Relaxed crystal structures

TiVMnFe (F-43m), relaxed in r2SCAN:
{"group": "F-43m", "cell": {"a": 5.973}, "sites": [["Ti", "4a", 0, 0, 0], ["V", "4b", 0.5, 0.5, 0.5], ["Mn", "4c", 0.25, 0.25, 0.25], ["Fe", "4d", 0.75, 0.75, 0.75]]}

TiNbMnFe (F-43m), relaxed in r2SCAN:
{"group": "F-43m", "cell": {"a": 5.996}, "sites": [["Ti", "4a", 0, 0, 0], ["Nb", "4b", 0.5, 0.5, 0.5], ["Mn", "4c", 0.25, 0.25, 0.25], ["Fe", "4d", 0.75, 0.75, 0.75]]}

Zr4Mn3Fe3Si2 (P-6m2), relaxed in r2SCAN:
{"group": "P-6m2", "cell": {"a": 5.037, "c": 8.232}, "sites": [["Zr", "2h", "1/3", "2/3", 0.1891], ["Zr", "2i", "2/3", "1/3", 0.3161], ["Si", "2g", 0, 0, 0.253], ["Mn", "3j", 0.8306, 0.1694, 0], ["Fe", "3k", 0.1692, 0.8308, 0.5]]}

Zr2Nb2Mn3Fe3Si2 (P-6m2), relaxed in r2SCAN:
{"group": "P-6m2", "cell": {"a": 4.949, "c": 8.123}, "sites": [["Zr", "2h", "1/3", "2/3", 0.1897], ["Nb", "2i", "2/3", "1/3", 0.3169], ["Si", "2g", 0, 0, 0.2536], ["Mn", "3j", 0.83, 0.17, 0], ["Fe", "3k", 0.169, 0.831, 0.5]]}

Sc2Zr2Mn3Fe3Ru2 (P-6m2), relaxed in r2SCAN:
{"group": "P-6m2", "cell": {"a": 5.069, "c": 8.467}, "sites": [["Zr", "2h", "1/3", "2/3", 0.1939], ["Sc", "2i", "2/3", "1/3", 0.3201], ["Ru", "2g", 0, 0, 0.2538], ["Mn", "3j", 0.8308, 0.1692, 0], ["Fe", "3k", 0.17, 0.83, 0.5]]}

Zr4Mn3Fe3Co2 (P-6m2), relaxed in r2SCAN:
{"group": "P-6m2", "cell": {"a": 5.148, "c": 8.084}, "sites": [["Zr", "2h", "1/3", "2/3", 0.1925], ["Zr", "2i", "2/3", "1/3", 0.3122], ["Co", "2g", 0, 0, 0.2578], ["Mn", "3j", 0.8349, 0.1651, 0], ["Fe", "3k", 0.1665, 0.8335, 0.5]]}

Zr4Mn3Fe3CoRu (P3m1), relaxed in r2SCAN:
{"group": "P3m1", "cell": {"a": 5.134, "c": 8.166}, "sites": [["Zr", "1b", "1/3", "2/3", 0.191], ["Zr", "1b", "1/3", "2/3", 0.8124], ["Zr", "1c", "2/3", "1/3", 0.3192], ["Zr", "1c", "2/3", "1/3", 0.6957], ["Co", "1a", 0, 0, 0.2591], ["Ru", "1a", 0, 0, 0.7521], ["Mn", "3d", 0.8326, 0.1674, 0.0085], ["Fe", "3d", 0.169, 0.831, 0.4979]]}

Zr4Mn3Fe3Co2 (R-3m), relaxed in r2SCAN:
{"group": "R-3m", "cell": {"a": 5.11, "c": 24.273}, "sites": [["Zr", "6c", 0, 0, 0.0629], ["Zr", "6c", 0, 0, 0.4371], ["Co", "6c", 0, 0, 0.2487], ["Mn", "9e", 0.5, 0, 0], ["Fe", "9d", 0.5, 0, 0.5]]}

Zr4Mn3Fe3Co2 (Amm2), relaxed in r2SCAN:
{"group": "Amm2", "cell": {"a": 8.395, "b": 4.993, "c": 8.751}, "sites": [["Zr", "4c", 0.188, 0, 0], ["Zr", "4c", 0.3145, 0, 0.3341], ["Mn", "2a", 0, 0, 0.4933], ["Co", "4d", 0, 0.2455, 0.2465], ["Mn", "4c", 0.2476, 0, 0.6704], ["Fe", "2b", 0.5, 0, 0.8356], ["Fe", "4e", 0.5, 0.2506, 0.5851]]}
